Relaxed surfaces of Ag6Au3Cd2 (P-1)

Miller indices refer to the conventional cell with roughly a = 5.1 Å, b = 5.3 Å, c = 7.7 Å, alpha = 87.7°, beta = 82.5°, gamma = 81.6°. A slab's termination, or an adsorbate's site, needn't be the most stable one. Unless it was free, the lattice is the bulk crystal's, which may come from another functional.

A (02-1) slab (18 Ag, 9 Au and 6 Cd atoms), relaxed in RPBE:
33
Lattice="5.1982 0 0 -2.5571 16.5431 0 0 0 19.3262" pbc="T T F"
Cd 1.768 5.975 7.054
Cd 1.774 9.076 7.062
Ag 1.733 0.025 7.219
Ag 4.348 1.525 7.201
Ag 4.36 4.5 7.213
Au -0.83 7.501 7.228
Ag -0.83 10.541 7.195
Au 1.772 12.038 7.233
Ag -0.842 13.527 7.188
Ag 1.77 15.019 7.188
Au 1.752 3.008 7.279
Au 0.884 10.485 9.65
Cd 3.482 0.045 9.662
Ag 0.861 1.525 9.668
Au 3.5 3.057 9.676
Ag 0.882 4.527 9.676
Ag 3.476 6.025 9.666
Ag 0.907 7.518 9.66
Ag 3.501 9.015 9.65
Ag -1.675 12.017 9.658
Cd 0.901 13.498 9.664
Au -1.686 15.043 9.663
Au 2.632 10.535 12.047
Ag 0.027 0.016 12.138
Au 2.612 1.505 12.093
Ag 0.016 3.001 12.131
Au 0.016 6.041 12.098
Ag 0.024 9.042 12.114
Ag 0.036 12.018 12.125
Ag 2.65 13.518 12.107
Ag 0.056 15.067 12.138
Cd 2.609 4.466 12.265
Cd 2.616 7.568 12.272

A (02-1) slab with O added as an adsorbate (18 Ag, 9 Au, 6 Cd and 1 O atoms), relaxed in RPBE with the first 22 atoms held:
34
Lattice="5.1982 0 0 -2.5571 16.5431 0 0 0 19.3262" pbc="T T F"
Cd 1.768 5.975 5.804
Cd 1.774 9.076 5.812
Ag -0.83 10.541 5.945
Ag -0.842 13.527 5.938
Ag 1.77 15.019 5.938
Ag 1.733 0.025 5.969
Ag 4.348 1.525 5.951
Au 1.752 3.008 6.029
Ag 4.36 4.5 5.963
Au -0.83 7.501 5.978
Au 1.772 12.038 5.983
Cd 3.482 0.045 8.412
Ag 0.861 1.525 8.418
Au 3.5 3.057 8.426
Ag 0.882 4.527 8.426
Ag 3.476 6.025 8.416
Ag 0.907 7.518 8.41
Ag 3.501 9.015 8.4
Au 0.884 10.485 8.4
Ag -1.675 12.017 8.408
Cd 0.901 13.498 8.414
Au -1.686 15.043 8.413
Au -0.097 6.062 10.704
Au 2.607 1.444 10.849
Ag 0.039 2.896 10.83
Ag 0.039 9.129 10.819
Au 2.617 10.564 10.801
Ag 0.041 12.055 10.888
Ag 2.649 13.506 10.868
Ag 0.053 15.042 10.913
Ag -2.541 16.502 10.894
Cd 2.731 4.326 11.093
Cd 2.733 7.733 11.242
O 1.682 5.993 11.996

A (02-1) slab with O added as an adsorbate (18 Ag, 9 Au, 6 Cd and 1 O atoms), relaxed in RPBE with the first 22 atoms held:
34
Lattice="5.1982 0 0 -2.5571 16.5431 0 0 0 19.3262" pbc="T T F"
Cd 1.768 5.975 5.804
Cd 1.774 9.076 5.812
Ag -0.83 10.541 5.945
Ag -0.842 13.527 5.938
Ag 1.77 15.019 5.938
Ag 1.733 0.025 5.969
Ag 4.348 1.525 5.951
Au 1.752 3.008 6.029
Ag 4.36 4.5 5.963
Au -0.83 7.501 5.978
Au 1.772 12.038 5.983
Cd 3.482 0.045 8.412
Ag 0.861 1.525 8.418
Au 3.5 3.057 8.426
Ag 0.882 4.527 8.426
Ag 3.476 6.025 8.416
Ag 0.907 7.518 8.41
Ag 3.501 9.015 8.4
Au 0.884 10.485 8.4
Ag -1.675 12.017 8.408
Cd 0.901 13.498 8.414
Au -1.686 15.043 8.413
Au 0.071 5.992 10.718
Ag -0.064 2.866 10.842
Ag -0.042 9.114 10.832
Au 2.61 10.544 10.794
Au 2.579 1.421 10.861
Ag 0.011 12.042 10.881
Ag 2.612 13.489 10.869
Ag 0.021 15.025 10.904
Ag 2.622 16.48 10.907
Cd 2.41 4.28 11.204
Cd 2.445 7.716 11.215
O 3.49 5.982 12

A (02-1) slab with CO added as an adsorbate (18 Ag, 9 Au, 1 C, 6 Cd and 1 O atoms), relaxed in RPBE with the first 22 atoms held:
35
Lattice="5.1982 0 0 -2.5571 16.5431 0 0 0 19.3262" pbc="T T F"
Cd 1.768 5.975 5.804
Cd 1.774 9.076 5.812
Ag -0.83 10.541 5.945
Ag -0.842 13.527 5.938
Ag 1.77 15.019 5.938
Ag 1.733 0.025 5.969
Ag 4.348 1.525 5.951
Au 1.752 3.008 6.029
Ag 4.36 4.5 5.963
Au -0.83 7.501 5.978
Au 1.772 12.038 5.983
Cd 3.482 0.045 8.412
Ag 0.861 1.525 8.418
Au 3.5 3.057 8.426
Ag 0.882 4.527 8.426
Ag 3.476 6.025 8.416
Ag 0.907 7.518 8.41
Ag 3.501 9.015 8.4
Au 0.884 10.485 8.4
Ag -1.675 12.017 8.408
Cd 0.901 13.498 8.414
Au -1.686 15.043 8.413
Ag 0.041 3.094 10.832
Au 2.632 10.501 10.799
Ag 0.016 14.914 10.84
Au 2.505 1.575 10.878
Au 0.008 6.069 10.852
Ag 0.013 9.016 10.862
Ag 0.037 11.962 10.875
Ag 2.631 13.456 10.861
Ag -2.496 16.482 10.906
Cd 2.619 4.521 10.994
Cd 2.615 7.583 11.044
C 3.665 0.697 12.444
O 3.652 0.672 13.612

A (02-1) slab with CO added as an adsorbate (18 Ag, 9 Au, 1 C, 6 Cd and 1 O atoms), relaxed in RPBE with the first 22 atoms held:
35
Lattice="5.1982 0 0 -2.5571 16.5431 0 0 0 19.3262" pbc="T T F"
Cd 1.768 5.975 5.804
Cd 1.774 9.076 5.812
Ag -0.83 10.541 5.945
Ag -0.842 13.527 5.938
Ag 1.77 15.019 5.938
Ag 1.733 0.025 5.969
Ag 4.348 1.525 5.951
Au 1.752 3.008 6.029
Ag 4.36 4.5 5.963
Au -0.83 7.501 5.978
Au 1.772 12.038 5.983
Cd 3.482 0.045 8.412
Ag 0.861 1.525 8.418
Au 3.5 3.057 8.426
Ag 0.882 4.527 8.426
Ag 3.476 6.025 8.416
Ag 0.907 7.518 8.41
Ag 3.501 9.015 8.4
Au 0.884 10.485 8.4
Ag -1.675 12.017 8.408
Cd 0.901 13.498 8.414
Au -1.686 15.043 8.413
Au 2.622 1.514 10.79
Au 0.009 6.042 10.84
Au 2.639 10.511 10.796
Ag 2.643 13.47 10.83
Ag 0.05 15.015 10.824
Ag 0.026 3.034 10.85
Ag 0.02 9.029 10.861
Ag 0.04 11.999 10.872
Ag 0.006 0.019 10.987
Cd 2.605 4.467 11.015
Cd 2.622 7.578 11.027
C 2.62 16.515 13.262
O 4.816 0.098 14.341

A (02-1) slab with CO added as an adsorbate (18 Ag, 9 Au, 1 C, 6 Cd and 1 O atoms), relaxed in RPBE with the first 22 atoms held:
35
Lattice="5.1982 0 0 -2.5571 16.5431 0 0 0 19.3262" pbc="T T F"
Cd 1.768 5.975 5.804
Cd 1.774 9.076 5.812
Ag -0.83 10.541 5.945
Ag -0.842 13.527 5.938
Ag 1.77 15.019 5.938
Ag 1.733 0.025 5.969
Ag 4.348 1.525 5.951
Au 1.752 3.008 6.029
Ag 4.36 4.5 5.963
Au -0.83 7.501 5.978
Au 1.772 12.038 5.983
Cd 3.482 0.045 8.412
Ag 0.861 1.525 8.418
Au 3.5 3.057 8.426
Ag 0.882 4.527 8.426
Ag 3.476 6.025 8.416
Ag 0.907 7.518 8.41
Ag 3.501 9.015 8.4
Au 0.884 10.485 8.4
Ag -1.675 12.017 8.408
Cd 0.901 13.498 8.414
Au -1.686 15.043 8.413
Au 2.605 1.477 10.847
Ag -0.018 8.948 10.792
Au 2.584 10.47 10.803
Ag 0.008 12.072 10.802
Ag 2.634 13.593 10.824
Ag 0.011 0.03 10.895
Ag 0.009 2.987 10.878
Au -0.003 5.971 10.86
Ag 0.037 15.068 10.898
Cd 2.594 4.404 11.03
Cd 2.606 7.468 10.958
C 2.575 10.759 12.819
O 2.663 10.784 13.969

A (-112) slab (18 Ag, 9 Au and 6 Cd atoms), relaxed in RPBE:
33
Lattice="7.9385 0 0 0.5687 10.7937 0 0 0 19.376" pbc="T T F"
Cd 2.272 1.98 6.965
Ag 4.508 3.932 7.143
Cd 6.262 8.809 7.106
Ag 5.117 0.972 7.241
Ag 7.367 2.95 7.168
Au 6.813 5.872 7.236
Ag 1.162 7.818 7.237
Ag 3.406 9.809 7.188
Au 0.03 0.003 7.291
Au 1.669 4.887 7.261
Ag 3.997 6.828 7.254
Cd 6.211 4.249 9.63
Au 2.858 8.155 9.647
Cd 1.738 0.312 9.746
Ag 6.803 1.325 9.67
Au 3.974 2.28 9.688
Ag 1.146 3.235 9.706
Ag 3.388 5.221 9.677
Ag 0.579 6.23 9.689
Au 5.659 7.199 9.729
Ag 7.938 9.124 9.687
Ag 5.129 10.134 9.699
Ag 2.831 3.589 12.135
Au 7.918 4.558 12.085
Ag 7.356 7.536 12.139
Ag 4.52 8.526 12.122
Au 1.704 9.482 12.14
Au 6.848 10.468 12.115
Ag 3.441 0.629 12.233
Ag 0.581 1.611 12.208
Ag 5.111 5.546 12.188
Cd 2.255 6.546 12.27
Cd 5.677 2.581 12.411

A (-112) slab with O added as an adsorbate (18 Ag, 9 Au, 6 Cd and 1 O atoms), relaxed in RPBE with the first 22 atoms held:
34
Lattice="7.9385 0 0 0.5687 10.7937 0 0 0 19.376" pbc="T T F"
Cd 2.272 1.98 5.715
Ag 7.367 2.95 5.918
Ag 4.508 3.932 5.893
Cd 6.262 8.809 5.856
Ag 3.406 9.809 5.938
Au 0.03 0.003 6.041
Ag 5.117 0.972 5.991
Au 1.669 4.887 6.011
Au 6.813 5.872 5.986
Ag 3.997 6.828 6.004
Ag 1.162 7.818 5.987
Ag 6.803 1.325 8.42
Au 3.974 2.28 8.438
Cd 6.211 4.249 8.38
Ag 3.388 5.221 8.427
Ag 0.579 6.23 8.439
Au 2.858 8.155 8.397
Ag 7.938 9.124 8.437
Ag 5.129 10.134 8.449
Cd 1.738 0.312 8.496
Ag 1.146 3.235 8.456
Au 5.659 7.199 8.479
Ag 2.8 3.531 10.838
Au 7.927 4.498 10.828
Ag 7.337 7.565 10.837
Au 1.639 9.542 10.827
Ag 4.545 8.618 10.92
Au 6.81 10.484 10.861
Ag 3.423 0.645 10.97
Ag 0.562 1.606 10.981
Ag 5.233 5.412 10.986
Cd 5.674 2.552 11.148
Cd 2.015 6.513 11.167
O 3.93 6.795 12.01

A (-112) slab with O added as an adsorbate (18 Ag, 9 Au, 6 Cd and 1 O atoms), relaxed in RPBE with the first 22 atoms held:
34
Lattice="7.9385 0 0 0.5687 10.7937 0 0 0 19.376" pbc="T T F"
Cd 2.272 1.98 5.715
Ag 7.367 2.95 5.918
Ag 4.508 3.932 5.893
Cd 6.262 8.809 5.856
Ag 3.406 9.809 5.938
Au 0.03 0.003 6.041
Ag 5.117 0.972 5.991
Au 1.669 4.887 6.011
Au 6.813 5.872 5.986
Ag 3.997 6.828 6.004
Ag 1.162 7.818 5.987
Ag 6.803 1.325 8.42
Au 3.974 2.28 8.438
Cd 6.211 4.249 8.38
Ag 3.388 5.221 8.427
Ag 0.579 6.23 8.439
Au 2.858 8.155 8.397
Ag 7.938 9.124 8.437
Ag 5.129 10.134 8.449
Cd 1.738 0.312 8.496
Ag 1.146 3.235 8.456
Au 5.659 7.199 8.479
Au 7.888 4.606 10.828
Ag 4.511 8.514 10.847
Au 6.873 10.417 10.824
Ag 0.536 1.584 10.917
Ag 2.732 3.723 10.942
Ag 5.112 5.609 10.902
Ag 7.355 7.53 10.891
Au 1.709 9.471 10.868
Cd 2.224 6.575 11.027
Ag 3.392 0.526 11.078
Cd 5.915 2.656 11.521
O 3.928 2.353 12.154

A (-112) slab with O added as an adsorbate (18 Ag, 9 Au, 6 Cd and 1 O atoms), relaxed in RPBE with the first 22 atoms held:
34
Lattice="7.9385 0 0 0.5687 10.7937 0 0 0 19.376" pbc="T T F"
Cd 2.272 1.98 5.715
Ag 7.367 2.95 5.918
Ag 4.508 3.932 5.893
Cd 6.262 8.809 5.856
Ag 3.406 9.809 5.938
Au 0.03 0.003 6.041
Ag 5.117 0.972 5.991
Au 1.669 4.887 6.011
Au 6.813 5.872 5.986
Ag 3.997 6.828 6.004
Ag 1.162 7.818 5.987
Ag 6.803 1.325 8.42
Au 3.974 2.28 8.438
Cd 6.211 4.249 8.38
Ag 3.388 5.221 8.427
Ag 0.579 6.23 8.439
Au 2.858 8.155 8.397
Ag 7.938 9.124 8.437
Ag 5.129 10.134 8.449
Cd 1.738 0.312 8.496
Ag 1.146 3.235 8.456
Au 5.659 7.199 8.479
Au 7.866 4.517 10.769
Ag 4.492 8.586 10.82
Ag 0.559 1.608 10.947
Ag 2.783 3.506 10.931
Ag 7.303 7.588 10.859
Au 1.677 9.533 10.884
Au 6.818 10.464 10.879
Ag 3.411 0.634 10.986
Ag 5.253 5.557 10.991
Cd 5.679 2.515 11.16
Cd 2.021 6.71 11.216
O 3.387 5.337 12.049

A (-112) slab with CO added as an adsorbate (18 Ag, 9 Au, 1 C, 6 Cd and 1 O atoms), relaxed in RPBE with the first 22 atoms held:
35
Lattice="7.9385 0 0 0.5687 10.7937 0 0 0 19.376" pbc="T T F"
Cd 2.272 1.98 5.715
Ag 7.367 2.95 5.918
Ag 4.508 3.932 5.893
Cd 6.262 8.809 5.856
Ag 3.406 9.809 5.938
Au 0.03 0.003 6.041
Ag 5.117 0.972 5.991
Au 1.669 4.887 6.011
Au 6.813 5.872 5.986
Ag 3.997 6.828 6.004
Ag 1.162 7.818 5.987
Ag 6.803 1.325 8.42
Au 3.974 2.28 8.438
Cd 6.211 4.249 8.38
Ag 3.388 5.221 8.427
Ag 0.579 6.23 8.439
Au 2.858 8.155 8.397
Ag 7.938 9.124 8.437
Ag 5.129 10.134 8.449
Cd 1.738 0.312 8.496
Ag 1.146 3.235 8.456
Au 5.659 7.199 8.479
Ag 0.598 1.663 10.897
Ag 2.838 3.563 10.877
Au 7.899 4.534 10.851
Ag 5.092 5.504 10.926
Ag 7.327 7.417 10.851
Ag 4.539 8.474 10.855
Ag 3.412 0.618 10.961
Cd 2.246 6.467 11.018
Au 1.808 9.354 10.957
Au 6.724 10.46 10.952
Cd 5.666 2.571 11.152
C 8.253 9.911 12.413
O 8.243 9.923 13.588

A (-112) slab with CO added as an adsorbate (18 Ag, 9 Au, 1 C, 6 Cd and 1 O atoms), relaxed in RPBE with the first 22 atoms held:
35
Lattice="7.9385 0 0 0.5687 10.7937 0 0 0 19.376" pbc="T T F"
Cd 2.272 1.98 5.715
Ag 7.367 2.95 5.918
Ag 4.508 3.932 5.893
Cd 6.262 8.809 5.856
Ag 3.406 9.809 5.938
Au 0.03 0.003 6.041
Ag 5.117 0.972 5.991
Au 1.669 4.887 6.011
Au 6.813 5.872 5.986
Ag 3.997 6.828 6.004
Ag 1.162 7.818 5.987
Ag 6.803 1.325 8.42
Au 3.974 2.28 8.438
Cd 6.211 4.249 8.38
Ag 3.388 5.221 8.427
Ag 0.579 6.23 8.439
Au 2.858 8.155 8.397
Ag 7.938 9.124 8.437
Ag 5.129 10.134 8.449
Cd 1.738 0.312 8.496
Ag 1.146 3.235 8.456
Au 5.659 7.199 8.479
Au 7.903 4.536 10.827
Ag 4.486 8.536 10.838
Au 6.816 10.498 10.834
Ag 2.818 3.579 10.884
Ag 5.082 5.524 10.882
Au 1.693 9.495 10.858
Ag 3.425 0.639 10.986
Ag 0.569 1.609 10.964
Cd 2.236 6.536 10.981
Ag 7.341 7.547 10.999
Cd 5.667 2.585 11.173
C 7.29 7.773 13.325
O 7.521 8.162 14.376

A (-112) slab with CO added as an adsorbate (18 Ag, 9 Au, 1 C, 6 Cd and 1 O atoms), relaxed in RPBE with the first 22 atoms held:
35
Lattice="7.9385 0 0 0.5687 10.7937 0 0 0 19.376" pbc="T T F"
Cd 2.272 1.98 5.715
Ag 7.367 2.95 5.918
Ag 4.508 3.932 5.893
Cd 6.262 8.809 5.856
Ag 3.406 9.809 5.938
Au 0.03 0.003 6.041
Ag 5.117 0.972 5.991
Au 1.669 4.887 6.011
Au 6.813 5.872 5.986
Ag 3.997 6.828 6.004
Ag 1.162 7.818 5.987
Ag 6.803 1.325 8.42
Au 3.974 2.28 8.438
Cd 6.211 4.249 8.38
Ag 3.388 5.221 8.427
Ag 0.579 6.23 8.439
Au 2.858 8.155 8.397
Ag 7.938 9.124 8.437
Ag 5.129 10.134 8.449
Cd 1.738 0.312 8.496
Ag 1.146 3.235 8.456
Au 5.659 7.199 8.479
Au 7.897 4.553 10.842
Ag 4.444 8.445 10.841
Au 1.754 9.499 10.841
Ag 0.588 1.632 10.949
Ag 2.821 3.578 10.874
Ag 5.076 5.508 10.925
Ag 7.338 7.443 10.943
Au 6.834 10.564 10.902
Ag 3.431 0.641 10.957
Cd 2.205 6.519 11.035
Cd 5.679 2.599 11.189
C 6.768 9.104 12.5
O 6.734 9.128 13.666
